Relaxed surfaces of Cs2SnTe17NiBe17Hf18 (C2)

Miller indices refer to the conventional cell with roughly a = 11.1 Å, b = 22.7 Å, c = 11.1 Å, beta = 90.0°. A slab's termination, or an adsorbate's site, needn't be the most stable one. Unless it was free, the lattice is the bulk crystal's, which may come from another functional.

A (010) slab (17 Be, 2 Cs, 18 Hf, 1 Ni, 1 Sn and 17 Te atoms), relaxed in r2SCAN+rVV10 with the first 36 atoms held:
56
Lattice="11.0078 0 0 -0.0007 11.1109 0 0 0 27.8584" pbc="T T F"
Hf 5.503 1.858 12.647
Hf 5.504 5.555 12.636
Hf 5.504 9.253 12.647
Hf 1.847 1.876 12.657
Hf 9.168 1.87 12.667
Hf 1.83 5.558 12.655
Hf 9.177 5.553 12.655
Hf 1.84 9.241 12.667
Hf 9.16 9.235 12.657
Ni 0 0 13.321
Be 7.333 0.005 13.459
Be 3.667 3.71 13.466
Be 7.343 3.702 13.477
Be 11.005 3.711 13.475
Be 0.002 7.4 13.475
Be 3.664 7.409 13.477
Be 7.34 7.401 13.466
Be 3.674 11.106 13.459
Be 1.843 0.006 14.472
Be 5.504 0 14.457
Be 1.831 3.703 14.474
Be 5.502 3.705 14.472
Be 9.179 3.704 14.488
Be 1.828 7.407 14.488
Be 5.505 7.406 14.472
Be 9.176 7.408 14.474
Be 9.164 11.105 14.472
Hf -0.001 1.825 15.28
Hf 3.665 1.858 15.274
Hf 7.343 1.854 15.292
Hf 0 5.555 15.305
Hf 3.653 5.556 15.305
Hf 7.355 5.555 15.305
Hf 0 9.286 15.28
Hf 3.664 9.256 15.292
Hf 7.342 9.253 15.274
Cs 1.874 9.129 8.298
Sn 10.99 0.024 10.812
Te 3.577 0.007 11.068
Te 7.443 0.001 11.074
Te -0.001 3.666 11.096
Te 3.676 3.717 11.08
Te 7.332 3.713 11.095
Te 3.685 7.387 11.087
Te 7.332 7.392 11.083
Te 10.998 7.437 11.094
Te 5.506 7.406 16.848
Te 5.515 11.1 16.842
Te 1.821 3.71 16.86
Te 5.514 3.714 16.852
Te 9.178 3.703 16.863
Te 1.828 7.407 16.865
Te 9.176 7.41 16.851
Te 1.849 11.103 16.88
Te 9.149 11.107 16.873
Cs 3.686 1.855 19.513

A (111) slab (34 Be, 4 Cs, 36 Hf, 2 Ni, 2 Sn and 34 Te atoms), relaxed in r2SCAN+rVV10 with the first 38 atoms held:
112
Lattice="12.7297 0 0 4.7591 14.8983 0 0 0 29.6282" pbc="T T F"
Cs 5.552 14.581 12.197
Be 7.997 1.512 13.122
Be 9.613 6.473 13.128
Be 11.195 11.432 13.136
Te 4.115 1.338 13.329
Te 5.748 6.351 13.296
Te 7.343 11.328 13.298
Hf 9.545 3.759 13.39
Hf 11.141 8.717 13.396
Hf 12.714 13.682 13.393
Hf 6.364 3.418 13.777
Hf 7.96 8.379 13.771
Hf 9.558 13.33 13.763
Te 10.149 0.824 13.892
Te 11.758 5.784 13.894
Te 13.341 10.75 13.904
Be 6.306 0.697 14.027
Be 7.908 5.66 14.036
Be 9.491 10.621 14.033
Be 8.009 4.269 15.596
Be 9.6 9.238 15.594
Be 11.186 14.211 15.592
Te 4.16 4.158 15.738
Te 5.741 9.098 15.729
Sn 7.106 14.149 15.654
Hf 7.939 1.557 15.86
Hf 9.562 6.522 15.852
Hf 11.119 11.506 15.873
Hf 6.355 6.179 16.236
Hf 7.955 11.114 16.235
Hf 4.793 1.232 16.251
Te 11.75 8.553 16.341
Te 10.156 3.597 16.36
Te 13.359 13.515 16.356
Be 6.309 3.461 16.509
Be 7.897 8.42 16.498
Ni 9.352 13.431 16.457
Cs 11.869 0.338 17.408
Sn 9.088 4.564 6.707
Be 11.047 6 7.966
Be 9.509 1.07 8.167
Be 12.705 10.975 8.183
Te 5.801 0.824 8.279
Te 14.861 10.187 8.346
Te 8.985 10.784 8.28
Te 11.664 0.291 8.437
Te 13.261 5.25 8.376
Hf 10.944 3.261 8.618
Hf 12.61 8.083 8.663
Hf 14.258 13.073 8.672
Hf 9.608 7.848 8.932
Hf 11.156 12.813 8.948
Be 7.905 0.102 9.047
Hf 7.917 2.854 8.977
Ni 9.334 5.184 9.121
Be 11.081 10.037 9.064
Cs 3.973 6.878 9.639
Be 9.584 3.715 10.734
Be 11.18 8.696 10.701
Be 12.771 13.669 10.697
Te 5.752 3.662 10.807
Te 7.341 8.505 10.757
Te 8.924 13.534 10.814
Hf 9.534 1.023 10.889
Hf 11.125 5.992 10.913
Hf 12.711 10.947 10.929
Hf 6.35 0.675 11.283
Hf 7.991 5.626 11.336
Hf 9.528 10.614 11.275
Te 11.812 3.033 11.405
Te 13.393 8.02 11.428
Te 14.963 12.925 11.424
Be 7.891 2.899 11.612
Be 9.499 7.893 11.607
Be 11.077 12.839 11.589
Be 6.42 2.058 18.047
Be 8.005 7.022 18.043
Te 5.725 11.931 18.075
Be 9.605 11.976 18.053
Te 2.532 1.947 18.157
Te 4.098 6.888 18.191
Hf 9.538 9.254 18.339
Hf 11.146 14.201 18.331
Hf 7.97 4.275 18.363
Hf 4.772 3.95 18.714
Hf 6.352 8.91 18.7
Hf 7.961 13.877 18.701
Te 8.558 1.362 18.838
Te 10.158 6.32 18.809
Te 11.769 11.28 18.831
Be 4.721 1.236 18.932
Be 6.307 6.199 18.928
Be 7.882 11.157 18.92
Cs 13.467 8.009 19.958
Be 6.394 4.854 20.575
Be 7.957 9.835 20.567
Be 9.561 14.801 20.585
Hf 6.321 2.086 20.69
Hf 7.905 7.053 20.68
Hf 9.481 12.021 20.673
Hf 3.215 1.828 20.915
Hf 6.37 11.779 20.867
Hf 4.838 6.782 20.951
Te 4.199 9.693 21.132
Te 5.757 14.659 21.211
Te 2.613 4.712 21.27
Te 11.653 14.063 21.35
Te 8.493 4.143 21.365
Te 10.046 9.102 21.396
Be 7.915 13.856 21.419
Be 4.768 3.926 21.453
Be 6.344 8.883 21.453

A (010) slab (17 Be, 2 Cs, 18 Hf, 1 Ni, 1 Sn and 17 Te atoms), relaxed in r2SCAN+rVV10 with the first 27 atoms held:
56
Lattice="11.0078 0 0 -0.0007 11.1109 0 0 0 25.0678" pbc="T T F"
Sn 0 0 10.83
Te 3.582 0.008 11.074
Te 0.008 3.673 11.097
Te 3.675 3.716 11.079
Te 7.321 3.725 11.092
Te 3.686 7.386 11.092
Te 7.332 7.395 11.079
Te 11 7.438 11.097
Te 7.425 11.103 11.074
Hf 5.503 1.858 12.647
Hf 5.504 5.555 12.636
Hf 5.504 9.253 12.647
Hf 1.847 1.876 12.657
Hf 9.168 1.87 12.667
Hf 1.83 5.558 12.655
Hf 9.177 5.553 12.655
Hf 1.84 9.241 12.667
Hf 9.16 9.235 12.657
Ni 0 0 13.321
Be 7.333 0.005 13.459
Be 3.667 3.71 13.466
Be 7.343 3.702 13.477
Be 11.005 3.711 13.475
Be 0.002 7.4 13.475
Be 3.664 7.409 13.477
Be 7.34 7.401 13.466
Be 3.674 11.106 13.459
Cs 9.07 2.038 8.41
Cs 1.937 9.072 8.41
Be 1.844 0.005 14.474
Be 5.504 0 14.459
Be 1.83 3.704 14.478
Be 5.504 3.709 14.469
Be 9.178 3.704 14.482
Be 1.829 7.406 14.482
Be 5.503 7.402 14.469
Be 9.177 7.407 14.478
Be 9.163 11.106 14.474
Hf 0 1.822 15.287
Hf 3.669 1.856 15.293
Hf 7.338 1.853 15.296
Hf 0 5.555 15.31
Hf 3.659 5.555 15.306
Hf 7.348 5.556 15.306
Hf -0.001 9.289 15.287
Hf 3.669 9.258 15.296
Hf 7.338 9.255 15.293
Te 5.504 0 16.837
Te 5.505 3.704 16.845
Te 5.503 7.407 16.845
Te 1.86 0.004 16.873
Te 1.831 3.702 16.853
Te 9.178 3.702 16.858
Te 1.829 7.409 16.858
Te 9.176 7.409 16.853
Te 9.147 11.107 16.873

A (021) slab (34 Be, 4 Cs, 36 Hf, 2 Ni, 2 Sn and 34 Te atoms), relaxed in r2SCAN+rVV10 with the first 53 atoms held:
112
Lattice="11.0078 0 0 -5.5046 15.9751 0 0 0 32.285" pbc="T T F"
Be 0.002 1.377 12.748
Be 7.34 1.384 12.742
Hf -1.852 14.754 12.696
Hf 1.85 14.753 12.695
Hf 5.503 14.754 12.696
Be 3.664 1.381 12.756
Cs -1.914 9.132 13.161
Be 5.505 0.665 13.446
Be 9.176 0.664 13.449
Be 1.828 0.654 13.457
Hf 1.84 3.237 13.508
Hf 9.16 3.24 13.498
Hf 5.504 3.26 13.503
Sn -0.001 5.858 13.575
Te 3.581 5.688 13.75
Te 7.425 5.677 13.738
Te -3.675 14.921 15.115
Te -0.01 14.927 15.093
Te 3.687 14.923 15.093
Hf 3.664 1.362 15.346
Hf 7.342 1.373 15.331
Ni -0.001 4.068 15.307
Hf 0 1.391 15.359
Be 3.674 3.966 15.4
Be 7.332 3.972 15.407
Be 1.842 3.245 16.112
Be 9.164 3.237 16.104
Be 5.503 3.252 16.097
Hf -1.841 5.839 16.196
Hf 1.846 5.85 16.193
Hf 5.502 5.845 16.173
Te 0.007 8.221 16.399
Te 3.674 8.264 16.418
Te 7.32 8.261 16.433
Te 1.85 1.509 17.778
Te 5.503 1.537 17.758
Te 9.156 1.516 17.784
Hf -0.001 3.93 17.981
Hf 7.342 3.941 18.011
Hf 3.665 3.957 18
Be -0.003 6.539 18.08
Be 3.667 6.544 18.073
Be 7.342 6.531 18.076
Cs 1.911 14.105 18.299
Be -1.83 5.806 18.78
Be 1.831 5.815 18.77
Be 5.501 5.818 18.769
Hf -1.832 8.409 18.834
Hf 1.83 8.412 18.837
Hf 5.503 8.424 18.823
Te -3.677 10.822 19.061
Te -0.009 10.839 19.105
Te 3.685 10.807 19.063
Te -3.663 11.443 7.994
Te 3.659 11.402 8.021
Te -0.005 11.205 8.227
Te 3.698 0.446 8.263
Te 7.315 0.431 8.267
Te -0.008 0.537 8.331
Hf -0.003 14.104 8.433
Hf -3.69 14.213 8.425
Hf 3.686 14.189 8.426
Hf 5.501 12.383 10.039
Hf -1.865 12.369 10.075
Hf 1.859 12.354 10.085
Be -1.834 14.87 10.132
Be 1.831 14.856 10.13
Be 5.5 14.885 10.14
Cs 1.98 6.483 10.308
Hf 5.51 0.703 10.847
Hf 9.17 0.702 10.845
Hf 1.828 0.706 10.851
Be -3.674 14.121 10.854
Be -0.004 14.091 10.867
Be 3.672 14.103 10.864
Te 3.681 3.071 11.042
Te 7.333 3.075 11.043
Te -0.006 3.136 11.124
Te 3.677 12.231 12.384
Te -3.702 12.268 12.386
Te 0.008 12.268 12.43
Te 1.823 4.112 20.439
Te 5.513 4.105 20.43
Te 9.173 4.118 20.459
Hf -0.011 6.501 20.685
Hf 3.678 6.506 20.677
Hf 7.339 6.507 20.691
Be 0.003 9.071 20.705
Be 3.666 9.093 20.69
Be 7.343 9.097 20.697
Cs 3.605 0.726 21.268
Be 1.843 8.345 21.392
Be -1.831 8.374 21.44
Be 5.495 8.378 21.408
Hf -1.826 10.943 21.453
Hf 1.839 10.921 21.456
Hf 5.514 11.006 21.453
Te 3.694 13.403 21.68
Te -3.403 13.319 21.958
Te -1.834 6.741 23.213
Te 1.845 6.695 23.152
Te 5.473 6.718 23.15
Hf 0.08 9.031 23.241
Hf 3.63 9.043 23.245
Hf 7.279 9.013 23.237
Be 3.694 11.652 23.344
Be -3.732 11.516 23.39
Ni -0.082 11.492 23.381
Sn 1.566 13.309 23.717
Be 5.467 10.617 24.011
Be -1.855 10.678 24.075
Be 1.863 10.801 24.113

A (10-1) slab (51 Be, 6 Cs, 54 Hf, 3 Ni, 3 Sn and 51 Te atoms), relaxed in r2SCAN+rVV10:
168
Lattice="15.641 0 0 0 22.9567 0 0 0 29.464" pbc="T T F"
Te 0.037 3.044 7.663
Te 5.207 3.002 7.706
Te 10.458 2.927 7.858
Be 5.329 5.231 8.247
Be 10.617 5.21 8.222
Be 0.135 5.281 8.217
Hf 2.58 4.317 8.427
Hf 13.058 4.289 8.444
Hf 7.801 4.072 8.665
Te 4.037 8.519 9.429
Te 9.193 8.482 9.369
Te 14.432 8.515 9.439
Be 9.222 6.138 9.481
Be 3.954 6.176 9.456
Be 14.39 6.161 9.467
Hf 11.842 6.919 9.606
Hf 1.399 6.951 9.611
Hf 6.617 6.935 9.696
Te 7.853 19.931 10.208
Te 13.059 19.938 10.193
Te 2.639 19.973 10.181
Cs 5.151 22.858 10.28
Cs 10.591 22.88 10.46
Te 2.658 2.743 10.802
Te 13.183 2.733 10.826
Hf 10.558 4.349 10.831
Hf 0.112 4.366 10.806
Hf 5.252 4.375 10.821
Be 7.935 17.691 10.804
Be 13.165 17.719 10.81
Be 2.718 17.77 10.822
Ni 7.927 5.04 10.897
Be 2.691 5.181 10.857
Be 13.136 5.162 10.871
Sn 7.829 2.472 11.048
Hf 5.201 18.65 11.027
Hf 15.614 18.709 11.017
Hf 10.413 18.655 11.063
Te 1.466 14.519 12.021
Be 1.4 6.18 12.134
Hf 4.025 7.026 12.103
Hf 9.227 7.018 12.104
Hf 14.446 7.038 12.101
Te 1.417 8.572 12.132
Te 11.809 8.56 12.12
Te 11.863 14.497 12.051
Be 6.572 16.794 12.055
Be 11.783 16.847 12.085
Be 1.331 16.872 12.055
Be 6.61 6.173 12.195
Be 11.839 6.175 12.15
Te 6.623 8.596 12.18
Te 6.365 14.408 12.22
Hf 3.965 16.096 12.192
Hf 14.421 16.076 12.239
Hf 9.266 16.094 12.253
Te 0.116 2.784 13.408
Te 5.333 2.769 13.376
Te 10.524 2.788 13.402
Hf 2.695 4.343 13.43
Be 0.089 5.179 13.402
Be 5.308 5.156 13.441
Be 10.535 5.175 13.435
Be 5.328 17.849 13.444
Hf 7.947 18.652 13.425
Hf 13.152 18.698 13.391
Te 0.113 20.3 13.38
Te 5.337 20.309 13.379
Te 10.533 20.292 13.42
Hf 7.931 4.327 13.505
Hf 13.138 4.335 13.452
Be 0.099 17.879 13.453
Be 10.548 17.868 13.497
Hf 2.747 18.664 13.458
Cs 1.225 11.514 14.61
Be 4.02 6.182 14.732
Be 9.234 6.184 14.736
Be 14.447 6.184 14.728
Hf 1.408 6.997 14.708
Hf 11.84 7.01 14.732
Te 4.02 8.564 14.732
Te 9.261 8.564 14.742
Te 14.419 8.564 14.722
Sn 4.02 14.178 14.732
Te 9.225 14.453 14.709
Hf 1.367 16.037 14.711
Hf 11.84 15.973 14.732
Ni 4.02 16.706 14.732
Be 9.25 16.874 14.747
Be 14.431 16.874 14.717
Hf 6.631 6.997 14.756
Te 14.455 14.453 14.755
Hf 6.672 16.037 14.753
Cs 6.815 11.514 14.854
Hf 0.108 4.327 15.959
Hf 5.344 4.343 16.034
Hf 10.542 4.335 16.012
Be 2.731 5.156 16.023
Be 13.145 5.175 16.029
Be 2.711 17.849 16.02
Be 7.94 17.879 16.011
Be 13.133 17.868 15.967
Hf 0.092 18.652 16.039
Hf 5.292 18.664 16.006
Te 13.147 20.292 16.044
Te 2.706 2.769 16.088
Te 7.923 2.784 16.056
Te 13.157 2.788 16.062
Be 7.95 5.179 16.062
Hf 10.528 18.698 16.073
Te 2.702 20.309 16.085
Te 7.926 20.3 16.084
Te 1.675 14.408 17.244
Hf 9.259 16.076 17.225
Hf 14.414 16.094 17.211
Be 1.43 6.173 17.269
Be 6.639 6.18 17.33
Be 11.842 6.175 17.314
Te 1.417 8.596 17.284
Te 6.622 8.572 17.332
Te 11.871 8.56 17.344
Hf 4.074 16.096 17.272
Hf 4.014 7.026 17.36
Hf 9.234 7.038 17.363
Hf 14.454 7.018 17.36
Te 6.573 14.519 17.443
Te 11.817 14.497 17.413
Be 1.467 16.794 17.409
Be 11.897 16.847 17.379
Be 6.708 16.872 17.409
Sn 0.21 2.472 18.416
Hf 2.839 18.65 18.437
Hf 8.066 18.709 18.447
Hf 13.268 18.655 18.401
Te 10.497 2.733 18.638
Hf 13.122 4.349 18.633
Hf 2.787 4.375 18.643
Ni 0.112 5.04 18.567
Be 5.348 5.181 18.607
Be 10.544 5.162 18.593
Be 5.321 17.77 18.642
Te 5.381 2.743 18.662
Hf 7.927 4.366 18.658
Be 0.104 17.691 18.66
Be 10.515 17.719 18.654
Cs 13.089 22.88 19.004
Cs 2.888 22.858 19.184
Te 0.186 19.931 19.256
Te 10.621 19.938 19.271
Te 5.4 19.973 19.283
Hf 1.422 6.935 19.768
Hf 11.839 6.919 19.858
Hf 6.64 6.951 19.853
Be 14.458 6.138 19.983
Be 4.086 6.176 20.008
Be 9.29 6.161 19.997
Te 4.002 8.519 20.035
Te 9.248 8.515 20.025
Te 14.488 8.482 20.095
Hf 0.238 4.072 20.798
Hf 5.459 4.317 21.037
Hf 10.622 4.289 21.02
Be 2.711 5.231 21.217
Be 13.063 5.21 21.242
Be 7.904 5.281 21.247
Te 13.222 2.927 21.606
Te 2.832 3.002 21.758
Te 8.002 3.044 21.801

A (110) slab (68 Be, 8 Cs, 72 Hf, 4 Ni, 4 Sn and 68 Te atoms), relaxed in r2SCAN+rVV10 with the first 118 atoms held:
224
Lattice="12.7297 0 0 -0.0006 22.2218 0 0 0 36.2518" pbc="T T F"
Hf 1.605 1.858 12.994
Hf 1.595 5.556 12.988
Hf 1.606 9.253 12.992
Hf 1.604 12.969 12.994
Hf 1.595 16.667 12.988
Hf 1.605 20.364 12.992
Be 3.237 0 13.775
Be 3.25 3.705 13.783
Be 3.251 7.407 13.78
Be 3.237 11.111 13.775
Be 3.249 14.816 13.783
Be 3.251 18.518 13.78
Te 12.085 0.008 14.046
Te 12.13 3.717 13.963
Te 12.147 7.386 13.959
Te 12.085 11.119 14.046
Te 12.13 14.828 13.963
Te 12.146 18.497 13.959
Cs 8.763 9.131 14.304
Cs 8.763 20.242 14.304
Te 5.39 0.001 14.808
Te 5.397 3.713 14.801
Te 5.389 7.399 14.817
Te 5.39 11.111 14.808
Te 5.397 14.823 14.801
Te 5.389 18.51 14.817
Be 1.549 3.71 15.002
Be 1.558 7.409 15.01
Be 1.546 11.107 14.993
Be 1.549 14.821 15.002
Be 1.558 18.52 15.01
Be 1.546 22.218 14.993
Hf 3.179 1.858 15.787
Hf 3.202 5.556 15.811
Hf 3.195 9.257 15.795
Hf 3.179 12.969 15.787
Hf 3.201 16.667 15.811
Hf 3.195 20.368 15.795
Hf 0.033 1.876 16.295
Hf 0.024 5.558 16.308
Hf 0.039 9.241 16.305
Hf 0.033 12.987 16.295
Hf 0.024 16.669 16.308
Hf 0.039 20.352 16.305
Be 1.668 0.006 17.083
Be 1.665 3.703 17.094
Be 1.676 7.408 17.103
Be 1.668 11.117 17.083
Be 1.665 14.814 17.094
Be 1.675 18.519 17.103
Sn 10.317 0.001 17.17
Sn 10.317 11.112 17.17
Te 10.561 3.673 17.278
Te 10.554 7.439 17.292
Te 10.56 14.784 17.278
Te 10.554 18.55 17.292
Cs 7.109 1.981 17.753
Cs 7.109 13.092 17.753
Te 3.801 3.716 18.136
Te 3.822 7.411 18.13
Te 3.84 11.107 18.116
Te 3.801 14.827 18.136
Te 3.822 18.522 18.13
Te 3.84 22.218 18.116
Ni 12.563 0.001 18.247
Ni 12.563 11.112 18.247
Be 12.7 3.711 18.315
Be 12.702 7.401 18.311
Be 12.7 14.822 18.315
Be 12.702 18.512 18.311
Hf 1.6 1.826 19.095
Hf 1.622 5.556 19.105
Hf 1.6 9.287 19.094
Hf 1.6 12.937 19.095
Hf 1.622 16.667 19.105
Hf 1.6 20.398 19.094
Hf 11.178 1.871 19.623
Hf 11.171 5.554 19.61
Hf 11.166 9.236 19.625
Hf 11.177 12.982 19.623
Hf 11.171 16.665 19.61
Hf 11.165 20.347 19.625
Be 0.094 3.705 20.4
Be 0.081 7.409 20.397
Be 0.074 11.106 20.407
Be 0.094 14.816 20.4
Be 0.081 18.52 20.397
Be 0.074 22.217 20.407
Te 8.988 11.104 20.505
Te 8.987 22.215 20.505
Te 8.959 3.726 20.607
Te 8.952 7.395 20.592
Te 8.958 14.837 20.607
Te 8.951 18.506 20.592
Te 2.239 3.701 21.431
Te 2.231 7.396 21.41
Te 2.239 14.812 21.431
Te 2.231 18.507 21.41
Te 2.24 0.006 21.454
Te 2.24 11.116 21.454
Be 11.099 0.006 21.62
Be 11.119 3.703 21.619
Be 11.107 7.402 21.617
Be 11.098 11.117 21.62
Be 11.119 14.814 21.619
Be 11.107 18.513 21.617
Hf 0.026 1.855 22.404
Hf 0.043 5.556 22.399
Hf 0.01 9.254 22.397
Hf 0.026 12.966 22.404
Hf 0.043 16.667 22.399
Hf 0.009 20.365 22.397
Hf 9.575 1.859 22.92
Hf 9.566 5.556 22.914
Hf 9.576 9.254 22.917
Hf 9.575 12.97 22.92
Hf 9.565 16.667 22.914
Hf 9.575 20.365 22.917
Te 6.633 18.389 7.118
Te 6.964 0.18 7.193
Te 6.677 7.408 7.166
Be 4.5 7.399 8.342
Be 4.524 18.517 8.325
Ni 4.598 0.066 8.355
Ni 4.518 11.15 8.438
Be 4.555 14.763 8.412
Be 4.535 3.692 8.468
Hf 6.16 20.405 9.126
Hf 6.147 1.89 9.241
Hf 6.131 5.529 9.244
Hf 6.077 9.26 9.228
Hf 6.112 16.599 9.214
Hf 6.049 12.995 9.285
Hf 3.146 1.834 9.81
Hf 3.142 5.55 9.814
Hf 3.149 9.242 9.81
Hf 3.145 12.973 9.834
Hf 3.143 16.651 9.815
Hf 3.156 20.398 9.789
Be 4.773 7.401 10.481
Te 0.994 18.53 10.538
Be 4.777 18.527 10.458
Be 4.769 22.219 10.504
Te 0.958 0.003 10.618
Te 0.982 3.697 10.571
Be 4.78 3.708 10.56
Te 0.976 7.402 10.569
Te 0.965 11.109 10.6
Be 4.764 11.109 10.561
Te 0.972 14.815 10.575
Be 4.763 14.814 10.554
Te 7.051 11.109 11.344
Te 7.028 18.508 11.33
Te 7.021 0.003 11.42
Te 7.07 3.716 11.382
Te 7.021 7.398 11.366
Te 7.044 14.797 11.377
Be 3.099 3.705 11.74
Be 3.104 7.404 11.722
Be 3.092 11.105 11.734
Be 3.094 14.815 11.745
Be 3.112 18.519 11.708
Be 3.102 22.219 11.726
Hf 4.782 1.845 12.476
Hf 4.791 5.563 12.48
Hf 4.754 9.242 12.473
Hf 4.764 12.962 12.499
Hf 4.787 16.679 12.468
Hf 4.769 20.363 12.451
Be 11.238 0.006 23.671
Be 11.198 3.713 23.737
Be 11.217 7.393 23.693
Be 11.225 11.113 23.706
Be 11.205 14.822 23.744
Be 11.213 18.512 23.691
Te 7.292 0.02 23.772
Te 7.343 11.118 23.777
Te 7.279 3.708 23.947
Te 7.249 7.37 23.886
Te 7.287 14.832 23.948
Te 7.261 18.478 23.895
Cs 3.983 9.223 24.384
Cs 3.951 20.303 24.405
Te 0.663 3.716 24.667
Te 0.653 11.133 24.732
Te 0.652 14.802 24.712
Be 9.553 0.015 24.848
Te 0.592 0.023 24.912
Be 9.481 3.705 24.945
Te 0.573 7.393 24.888
Be 9.497 7.409 24.899
Be 9.538 11.116 24.882
Te 0.566 18.488 24.887
Be 9.499 18.514 24.891
Be 9.488 14.799 24.953
Hf 11.106 20.377 25.565
Hf 11.141 1.882 25.678
Hf 11.113 5.545 25.725
Hf 11.138 9.274 25.665
Hf 11.106 16.643 25.729
Hf 11.172 12.958 25.767
Hf 8.063 20.438 25.944
Hf 8.032 1.747 26.015
Hf 8.034 9.291 25.963
Hf 7.994 12.873 26.006
Hf 8.015 5.589 26.092
Hf 8.031 16.71 26.119
Be 9.624 22.191 26.942
Be 9.618 7.417 26.96
Be 9.615 18.597 26.979
Be 9.554 3.682 27.135
Be 9.55 11.147 27.059
Be 9.54 14.717 27.127
Cs 2.904 3.183 27.699
Te 11.742 3.683 27.987
Te 11.671 10.915 28.001
Cs 2.228 13.063 27.981
Te 11.673 14.945 28.029
Te 7.274 3.548 28.119
Te 7.277 14.653 28.114
Te 7.502 7.648 28.202
Te 7.481 18.764 28.19
Sn 7.258 11.026 28.408
Sn 7.674 22.099 28.533

A (132) slab (51 Be, 6 Cs, 54 Hf, 3 Ni, 3 Sn and 51 Te atoms), relaxed in r2SCAN+rVV10 with the first 69 atoms held:
168
Lattice="16.8965 0 0 2.4198 19.9633 0 0 0 28.805" pbc="T T F"
Hf 13.182 4.504 12.086
Hf 8.35 11.188 12.113
Hf 3.524 17.818 12.112
Te 16.066 3.543 12.291
Te 11.21 10.204 12.268
Te 6.405 16.857 12.28
Be 10.803 5.844 12.362
Be 5.974 12.504 12.361
Be 18.035 19.148 12.352
Be 10.716 3.763 12.517
Be 5.891 10.416 12.501
Sn 17.363 12.591 12.46
Be 17.956 17.07 12.497
Te 5.479 6.079 12.58
Te 12.707 19.361 12.625
Hf 3.543 11.741 12.747
Hf 8.347 5.095 12.762
Hf 15.584 18.403 12.76
Cs 2.938 3.251 12.98
Cs 14.891 9.791 13.231
Hf 14.364 1.337 13.5
Hf 9.555 7.98 13.513
Hf 4.69 14.639 13.513
Te 7.591 13.688 13.638
Te 0.34 0.36 13.65
Te 12.414 7.002 13.67
Be 7.169 9.322 13.746
Be 2.337 15.983 13.748
Be 12.003 2.679 13.754
Ni 2.159 13.818 13.815
Be 11.916 0.59 13.897
Be 7.091 7.237 13.903
Te 1.804 9.607 13.941
Te 6.651 2.884 14.019
Te 13.891 16.195 13.99
Hf 9.543 1.922 14.144
Hf 4.715 8.57 14.137
Hf 16.769 15.241 14.161
Hf 10.745 4.814 14.894
Hf 5.901 11.456 14.872
Hf 17.967 18.105 14.883
Te 13.622 3.85 15.046
Te 8.791 10.483 15.037
Te 3.975 17.174 15.046
Be 8.377 6.144 15.145
Be 3.545 12.788 15.134
Be 15.609 19.448 15.136
Be 8.288 4.061 15.28
Be 3.446 10.702 15.283
Be 15.52 17.363 15.286
Te 3.046 6.276 15.406
Te 15.127 13.022 15.354
Te 10.282 19.657 15.363
Hf 5.93 5.403 15.524
Hf 13.144 18.693 15.524
Hf 17.981 12.05 15.556
Hf 2.29 14.928 16.248
Hf 11.935 1.649 16.275
Hf 7.109 8.278 16.274
Te 14.795 0.665 16.43
Te 9.991 7.318 16.442
Be 9.559 2.965 16.523
Be 4.723 9.608 16.514
Te 5.175 13.967 16.453
Be 16.808 16.269 16.524
Sn 4.052 3.052 16.622
Be 9.477 0.877 16.663
Be 4.644 7.531 16.659
Be 16.721 14.188 16.679
Sn 12.738 4.289 7.502
Be 6.812 15.401 8.132
Be 16.478 2.104 8.19
Be 11.759 8.704 8.153
Be 11.669 6.547 8.265
Te 6.673 8.964 8.429
Be 6.686 13.28 8.435
Te 18.72 15.659 8.372
Be 18.659 19.941 8.483
Hf 14.151 1.43 8.712
Hf 9.464 7.972 8.732
Cs 16.249 12.677 8.738
Hf 4.59 14.637 8.724
Te 8.537 16.775 8.826
Te 1.234 3.46 9.049
Te 13.428 10.084 8.995
Cs 11.237 19.338 9.094
Hf 15.366 4.11 9.445
Hf 10.735 10.758 9.526
Be 8.264 12.211 9.54
Be 3.387 18.875 9.544
Be 13.115 5.647 9.566
Hf 5.899 17.436 9.555
Be 8.294 10.13 9.698
Be 3.441 16.786 9.726
Te 15.119 19.073 9.723
Ni 12.953 3.368 9.815
Te 7.916 5.702 9.779
Te 3.111 12.352 9.794
Hf 10.711 4.821 10.013
Hf 5.911 11.42 10.032
Hf 17.946 18.058 10.049
Te 2.735 0.107 10.511
Te 10.007 13.42 10.505
Hf 16.758 1.065 10.718
Te 14.837 6.763 10.714
Hf 11.898 7.669 10.668
Hf 7.135 14.349 10.717
Be 9.542 9.008 11.018
Be 4.723 15.673 11.024
Be 14.326 0.254 11.123
Be 14.414 2.337 11.055
Be 9.475 6.929 11.15
Be 4.677 13.594 11.14
Te 9.147 2.556 11.167
Te 4.252 9.199 11.242
Hf 7.098 8.269 11.333
Hf 2.308 14.913 11.333
Te 16.33 15.758 11.284
Hf 11.974 1.614 11.427
Te 11.384 16.47 16.723
Te 16.188 9.795 16.807
Hf 7.146 2.096 16.923
Hf 2.306 8.826 16.919
Hf 14.386 15.453 16.929
Cs 8.964 13.566 17.32
Cs 1.643 0.231 17.44
Hf 8.327 5.12 17.704
Hf 3.517 11.764 17.697
Hf 15.604 18.404 17.701
Te 11.183 4.158 17.804
Te 6.384 10.784 17.776
Te 18.452 17.431 17.795
Be 5.97 6.497 17.879
Be 18.061 13.093 17.904
Be 13.238 19.729 17.882
Ni 5.857 4.319 18.004
Be 17.965 11.002 17.976
Be 13.158 17.631 17.955
Hf 3.523 5.768 18.315
Hf 15.669 12.393 18.303
Hf 10.859 19.004 18.274
Te 12.728 13.095 18.644
Te 7.936 19.69 18.623
Te 17.565 6.45 18.729
Hf 9.573 1.889 18.936
Hf 4.72 8.589 18.93
Hf 16.797 15.226 18.943
Hf 4.804 2.457 19.234
Be 7.249 3.149 19.243
Te 12.339 0.962 19.341
Be 2.321 9.879 19.315
Be 14.403 16.503 19.318
Be 7.222 1.071 19.42
Te 7.514 7.668 19.38
Hf 16.882 9.189 19.425
Te 2.675 14.294 19.365
Hf 12.075 15.827 19.372
Be 2.357 7.84 19.481
Be 14.43 14.454 19.47
Hf 5.963 5.344 20.192
Hf 18.023 11.964 20.246
Hf 13.193 18.584 20.224
Te 3.933 11.006 20.609
Te 15.996 17.646 20.623
Te 8.688 4.249 20.712
Te 3.498 4.206 21.025
Te 15.524 10.976 21.096
Te 10.685 17.562 21.056
